Relaxed surfaces of ZnHfN2 (P3m1)

Miller indices refer to the conventional cell with roughly a = 3.2 Å, c = 5.3 Å. A slab's termination, or an adsorbate's site, needn't be the most stable one. Unless it was free, the lattice is the bulk crystal's, which may come from another functional.

A (11-20) slab (11 Hf, 22 N and 11 Zn atoms), relaxed in r2SCAN+rVV10 with the first 12 atoms held:
44
Lattice="5.2665 0 0 0 5.6081 0 0 0 31.1891" pbc="T T F"
Zn 0.003 0 13.976
N 3.345 0 13.976
N 1.024 1.869 13.976
Hf 2.367 3.739 13.976
Hf 2.367 0.935 15.595
Zn 0.003 2.804 15.595
N 3.345 2.804 15.595
N 1.024 4.673 15.595
Zn 0.003 0 17.213
N 3.345 0 17.213
N 1.024 1.869 17.213
Hf 2.367 3.739 17.213
Zn 4.803 0.789 7.34
N 3.232 5.452 7.42
N 0.909 2.009 7.604
Hf 2.133 3.74 7.685
Hf 2.259 0.884 8.969
N 3.26 2.788 9.056
N 1.036 4.655 9.147
Zn 5.181 2.89 9.221
N 3.317 0.006 10.695
Zn 5.235 0.044 10.761
N 0.987 1.868 10.769
Hf 2.366 3.739 10.778
Hf 2.366 0.931 12.319
N 1.029 4.668 12.342
Zn 0.005 2.788 12.385
N 3.35 2.799 12.355
Zn 0.005 2.788 18.804
N 3.35 2.799 18.834
N 1.029 4.668 18.847
Hf 2.366 0.931 18.87
Zn 5.235 0.044 20.428
N 0.987 1.868 20.42
Hf 2.366 3.739 20.411
N 3.317 0.006 20.494
Zn 5.181 2.89 21.968
N 1.036 4.655 22.042
N 3.26 2.788 22.133
Hf 2.259 0.884 22.22
Hf 2.133 3.74 23.504
N 0.909 2.009 23.585
Zn 4.803 0.789 23.849
N 3.232 5.452 23.77
